Relaxed structures from a DFT study of the gas-phase abstraction WCl6 + SiCl3 → WCl5 + SiCl4

They can include metastable forms and fragments. Learned potentials proposed many of the starting structures.

The reactants' complex (9 Cl, 1 Si and 1 W atoms, doublet), relaxed in ωB97X-D3(BJ):
11
pbc="F F F"
W 1.602 0.195 -0.678
Cl 2.747 0.571 -2.61
Cl -0.246 1.153 -1.583
Cl 2.258 2.227 0.111
Cl 0.926 -1.832 -1.458
Cl 0.491 -0.19 1.268
Cl 3.468 -0.762 0.209
Cl -2.566 -1.429 -0.389
Si -3.323 -0.363 1.175
Cl -2.632 -1.15 2.924
Cl -2.724 1.58 1.029
